Relaxed structures: Fm-3m NaBr(110) on Cm InGa3N4(010) [wurtzite (11-20)]

5 cells of NaBr(110) on 2 of InGa3N4(010), with [001] along [001]; the film is strained by +2.4% and −3.6% in the plane and −0.2% along its normal. The learned potential PET-MAD placed the film on the substrate, for up to three pairs of terminations. DFT then relaxed up to 6 Å on each side of the interface, with the rest of the substrate held and the rest of the film rigid, and the same atoms of each slab alone.

The interface (45 Br, 84 Ga, 28 In, 112 N and 45 Na atoms), relaxed in r2SCAN+rVV10:
314
Lattice="5.6767 0 0 0.1027 21.3309 0 0 0 53.76" pbc="T T F"
N 0.993 0.773 6.528
N 1.045 11.439 6.528
N 2.896 3.227 6.74
In 2.765 5.261 6.681
N 0.87 6.091 6.686
N 2.947 13.893 6.74
In 2.816 15.926 6.681
N 0.921 16.756 6.686
N 2.797 8.745 6.87
N 2.848 19.41 6.87
Ga 1.182 2.551 6.983
Ga 1.158 7.874 7.033
Ga 2.637 10.587 6.952
Ga 1.233 13.217 6.983
Ga 1.21 18.54 7.033
Ga 2.688 21.252 6.952
In 5.63 0.019 8.203
N 3.924 6.105 8.231
In 5.682 10.684 8.203
N 3.975 16.77 8.231
N 3.65 0.702 8.345
Ga 3.817 2.658 8.319
N 0.016 3.348 8.331
Ga 5.699 5.362 8.269
Ga 3.828 8.039 8.34
N 3.701 11.368 8.345
Ga 3.868 13.323 8.319
N 0.068 14.013 8.331
Ga 5.75 16.028 8.269
Ga 3.879 18.704 8.34
N 5.69 8.57 8.398
N 5.741 19.235 8.398
N 1.018 0.766 9.912
In 2.882 5.346 9.93
N 1.069 11.432 9.912
In 2.933 16.011 9.93
Ga 2.792 0.013 9.986
Ga 0.97 2.702 9.998
N 2.871 3.216 9.976
N 0.857 5.998 9.953
Ga 0.977 7.957 10.009
N 2.851 8.668 9.993
Ga 2.843 10.679 9.986
Ga 1.022 13.368 9.998
N 2.922 13.882 9.976
N 0.908 16.663 9.953
Ga 1.028 18.623 10.009
N 2.902 19.334 9.993
In 0.002 0.001 11.591
N 3.672 0.669 11.591
Ga 3.78 2.624 11.591
N 5.662 3.346 11.591
Ga 5.674 5.354 11.591
N 3.914 6.117 11.591
Ga 3.816 8.043 11.591
N 0.043 8.541 11.591
In 0.053 10.666 11.591
N 3.723 11.335 11.591
Ga 3.832 13.29 11.591
N 5.714 14.011 11.591
Ga 5.725 16.019 11.591
N 3.965 16.782 11.591
Ga 3.867 18.709 11.591
N 0.095 19.206 11.591
Ga 2.81 0.021 13.223
N 1.05 0.784 13.223
Ga 0.952 2.711 13.223
N 2.856 3.208 13.223
In 2.866 5.333 13.223
N 0.859 6.002 13.223
Ga 0.968 7.957 13.223
N 2.85 8.679 13.223
Ga 2.861 10.687 13.223
N 1.101 11.449 13.223
Ga 1.003 13.376 13.223
N 2.907 13.873 13.223
In 2.917 15.999 13.223
N 0.91 16.668 13.223
Ga 1.019 18.623 13.223
N 2.901 19.344 13.223
In 0.002 0.001 14.855
N 3.672 0.669 14.855
Ga 3.78 2.624 14.855
N 5.662 3.346 14.855
Ga 5.674 5.354 14.855
N 3.914 6.117 14.855
Ga 3.816 8.043 14.855
N 0.043 8.541 14.855
In 0.053 10.666 14.855
N 3.723 11.335 14.855
Ga 3.832 13.29 14.855
N 5.714 14.011 14.855
Ga 5.725 16.019 14.855
N 3.965 16.782 14.855
Ga 3.867 18.709 14.855
N 0.095 19.206 14.855
Ga 2.81 0.021 16.486
N 1.05 0.784 16.486
Ga 0.952 2.711 16.486
N 2.856 3.208 16.486
In 2.866 5.333 16.486
N 0.859 6.002 16.486
Ga 0.968 7.957 16.486
N 2.85 8.679 16.486
Ga 2.861 10.687 16.486
N 1.101 11.449 16.486
Ga 1.003 13.376 16.486
N 2.907 13.873 16.486
In 2.917 15.999 16.486
N 0.91 16.668 16.486
Ga 1.019 18.623 16.486
N 2.901 19.344 16.486
In 0.002 0.001 18.118
N 3.672 0.669 18.118
Ga 3.78 2.624 18.118
N 5.662 3.346 18.118
Ga 5.674 5.354 18.118
N 3.914 6.117 18.118
Ga 3.816 8.043 18.118
N 0.043 8.541 18.118
In 0.053 10.666 18.118
N 3.723 11.335 18.118
Ga 3.832 13.29 18.118
N 5.714 14.011 18.118
Ga 5.725 16.019 18.118
N 3.965 16.782 18.118
Ga 3.867 18.709 18.118
N 0.095 19.206 18.118
Ga 2.81 0.021 19.75
N 1.05 0.784 19.75
Ga 0.952 2.711 19.75
N 2.856 3.208 19.75
In 2.866 5.333 19.75
N 0.859 6.002 19.75
Ga 0.968 7.957 19.75
N 2.85 8.679 19.75
Ga 2.861 10.687 19.75
N 1.101 11.449 19.75
Ga 1.003 13.376 19.75
N 2.907 13.873 19.75
In 2.917 15.999 19.75
N 0.91 16.668 19.75
Ga 1.019 18.623 19.75
N 2.901 19.344 19.75
In 0.002 0.001 21.382
N 3.672 0.669 21.382
Ga 3.78 2.624 21.382
N 5.662 3.346 21.382
Ga 5.674 5.354 21.382
N 3.914 6.117 21.382
Ga 3.816 8.043 21.382
N 0.043 8.541 21.382
In 0.053 10.666 21.382
N 3.723 11.335 21.382
Ga 3.832 13.29 21.382
N 5.714 14.011 21.382
Ga 5.725 16.019 21.382
N 3.965 16.782 21.382
Ga 3.867 18.709 21.382
N 0.095 19.206 21.382
Ga 2.81 0.021 23.013
N 1.05 0.784 23.013
Ga 0.952 2.711 23.013
N 2.856 3.208 23.013
In 2.866 5.333 23.013
N 0.859 6.002 23.013
Ga 0.968 7.957 23.013
N 2.85 8.679 23.013
Ga 2.861 10.687 23.013
N 1.101 11.449 23.013
Ga 1.003 13.376 23.013
N 2.907 13.873 23.013
In 2.917 15.999 23.013
N 0.91 16.668 23.013
Ga 1.019 18.623 23.013
N 2.901 19.344 23.013
Ga 3.795 2.627 24.586
N 5.665 3.341 24.599
Ga 5.664 5.353 24.623
Ga 3.826 8.043 24.624
N 0.047 8.552 24.62
N 3.724 11.336 24.645
Ga 3.844 13.294 24.584
N 5.714 14.006 24.6
Ga 5.714 16.016 24.644
Ga 3.891 18.699 24.588
N 0.106 19.218 24.605
In 0.026 0.007 24.691
N 3.681 0.672 24.652
N 3.892 6.103 24.695
In 0.073 10.684 24.694
N 3.941 16.771 24.694
Ga 0.969 2.69 26.236
N 2.823 3.241 26.194
N 2.871 13.933 26.177
N 2.92 19.359 26.231
Ga 2.852 0.022 26.33
N 0.86 6.037 26.265
Ga 0.971 8.006 26.28
N 2.852 8.685 26.26
Ga 2.89 10.707 26.332
Ga 1.017 13.392 26.258
N 0.898 16.714 26.273
Ga 1.053 18.661 26.259
N 1.079 0.77 26.37
In 2.847 5.358 26.403
N 1.117 11.456 26.374
In 2.887 16.036 26.41
Ga 3.966 2.495 27.524
Ga 4.05 13.239 27.498
Ga 4.109 18.585 27.552
N 5.596 3.364 27.698
Ga 5.502 5.219 27.653
Ga 3.935 7.949 27.717
N 5.658 14.126 27.707
N 5.707 8.593 27.829
Ga 5.595 15.99 27.785
N 0.121 19.265 27.797
N 3.709 0.713 27.942
N 3.779 11.456 27.877
In 5.726 10.664 28.012
In 0.128 21.306 28.014
N 3.907 6.082 28.091
N 3.916 16.817 28.077
Na 0.315 7.876 29.987
Br 3.048 8.654 30.009
Na 3.404 11.503 30.224
Br 0.859 16.663 30.244
Na 3.426 0.368 30.325
Na 3.564 5.316 30.299
Br 0.633 11.845 30.406
Na 3.66 16.802 30.401
Br 0.789 5.103 30.513
Br 0.653 0.278 30.614
Na 0.8 19.099 32.312
Br 3.639 19.245 32.264
Br 3.556 2.433 32.401
Na 0.717 2.502 32.487
Na 0.805 14.842 32.491
Br 3.647 14.869 32.554
Br 3.802 6.49 32.91
Na 0.811 10.761 33.003
Br 3.645 10.754 32.96
Na 0.981 6.378 33.055
Br 0.746 0.087 34.571
Na 3.584 0.073 34.551
Br 0.828 17.145 34.586
Na 3.666 17.112 34.591
Br 0.83 4.251 34.827
Na 3.671 4.275 34.76
Br 0.851 8.589 34.823
Na 3.688 8.611 34.838
Br 0.825 12.948 34.788
Na 3.664 12.945 34.774
Na 0.784 2.203 36.831
Br 3.622 2.203 36.831
Na 0.805 6.469 36.831
Br 3.643 6.469 36.831
Na 0.825 10.735 36.831
Br 3.663 10.735 36.831
Na 0.846 15.001 36.831
Br 3.684 15.001 36.831
Na 0.866 19.267 36.831
Br 3.705 19.267 36.831
Br 0.774 0.07 38.909
Na 3.612 0.07 38.909
Br 0.794 4.336 38.909
Na 3.633 4.336 38.909
Br 0.815 8.602 38.909
Na 3.653 8.602 38.909
Br 0.835 12.868 38.909
Na 3.674 12.868 38.909
Br 0.856 17.134 38.909
Na 3.694 17.134 38.909
Na 0.784 2.203 40.988
Br 3.622 2.203 40.988
Na 0.805 6.469 40.988
Br 3.643 6.469 40.988
Na 0.825 10.735 40.988
Br 3.663 10.735 40.988
Na 0.846 15.001 40.988
Br 3.684 15.001 40.988
Na 0.866 19.267 40.988
Br 3.705 19.267 40.988
Na 3.612 0.071 43.025
Na 3.632 4.338 43.025
Na 3.653 8.604 43.025
Na 3.673 12.87 43.025
Na 3.694 17.136 43.025
Br 0.774 0.069 43.088
Br 0.794 4.335 43.088
Br 0.815 8.601 43.088
Br 0.835 12.867 43.088
Br 0.856 17.134 43.088
Br 3.621 2.204 45.097
Br 3.642 6.471 45.097
Br 3.662 10.737 45.097
Br 3.683 15.003 45.097
Br 3.703 19.269 45.097
Na 0.782 2.205 45.264
Na 0.803 6.471 45.264
Na 0.823 10.737 45.264
Na 0.844 15.003 45.264
Na 0.864 19.27 45.264
Na 3.608 0.072 47.012
Na 3.629 4.338 47.012
Na 3.649 8.604 47.012
Na 3.67 12.87 47.012
Na 3.69 17.136 47.012
Br 0.772 0.069 47.28
Br 0.793 4.335 47.28
Br 0.813 8.601 47.28
Br 0.834 12.868 47.28
Br 0.854 17.134 47.28

The strained slab of Fm-3m NaBr(110) alone (45 Br and 45 Na atoms), relaxed in r2SCAN+rVV10:
90
Lattice="5.6767 0 0 0.1027 21.3309 0 0 0 32" pbc="T T F"
Br 3.663 6.502 6.613
Na 0.822 6.494 6.837
Br 0.788 0.088 8.63
Br 0.871 17.034 8.647
Br 0.82 4.355 8.713
Br 0.827 8.677 8.689
Na 3.66 4.527 8.764
Na 3.663 8.539 8.755
Na 3.622 0.103 8.895
Na 3.706 17.03 8.886
Na 0.882 19.258 10.618
Na 0.8 2.173 10.704
Br 3.67 10.712 10.733
Br 3.638 2.274 10.768
Na 0.816 6.482 10.773
Br 3.706 14.966 10.815
Na 0.869 15.144 10.842
Br 3.72 19.252 10.775
Br 3.658 6.5 10.86
Na 0.831 10.63 10.854
Br 0.79 0.065 12.828
Na 3.69 12.835 12.799
Br 0.851 12.867 12.807
Na 3.628 0.088 12.861
Br 0.808 4.323 12.862
Na 3.647 4.352 12.891
Br 0.827 8.586 12.905
Na 3.666 8.643 12.865
Na 3.712 17.116 12.867
Br 0.873 17.183 12.88
Na 0.8 2.208 14.938
Br 3.638 2.208 14.938
Na 0.82 6.474 14.938
Br 3.659 6.474 14.938
Na 0.841 10.741 14.938
Br 3.679 10.741 14.938
Na 0.862 15.007 14.938
Br 3.7 15.007 14.938
Na 0.882 19.273 14.938
Br 3.72 19.273 14.938
Br 0.79 0.075 17.016
Na 3.628 0.075 17.016
Br 0.81 4.341 17.016
Na 3.648 4.341 17.016
Br 0.831 8.607 17.016
Na 3.669 8.607 17.016
Br 0.851 12.874 17.016
Na 3.69 12.874 17.016
Br 0.872 17.14 17.016
Na 3.71 17.14 17.016
Na 0.8 2.208 19.095
Br 3.638 2.208 19.095
Na 0.82 6.474 19.095
Br 3.659 6.474 19.095
Na 0.841 10.741 19.095
Br 3.679 10.741 19.095
Na 0.862 15.007 19.095
Br 3.7 15.007 19.095
Na 0.882 19.273 19.095
Br 3.72 19.273 19.095
Na 3.628 0.077 21.132
Na 3.648 4.343 21.132
Na 3.669 8.609 21.132
Na 3.689 12.876 21.132
Na 3.71 17.142 21.132
Br 0.789 0.074 21.195
Br 0.81 4.341 21.195
Br 0.831 8.607 21.195
Br 0.851 12.873 21.195
Br 0.871 17.139 21.195
Br 3.637 2.21 23.204
Br 3.657 6.476 23.204
Br 3.678 10.742 23.204
Br 3.699 15.009 23.204
Br 3.719 19.275 23.204
Na 0.798 2.21 23.371
Na 0.819 6.477 23.371
Na 0.839 10.743 23.371
Na 0.86 15.009 23.371
Na 0.88 19.275 23.371
Na 3.624 0.077 25.119
Na 3.644 4.343 25.119
Na 3.665 8.61 25.119
Na 3.685 12.876 25.119
Na 3.706 17.142 25.119
Br 0.788 0.075 25.387
Br 0.809 4.341 25.387
Br 0.829 8.607 25.387
Br 0.85 12.873 25.387
Br 0.87 17.139 25.387
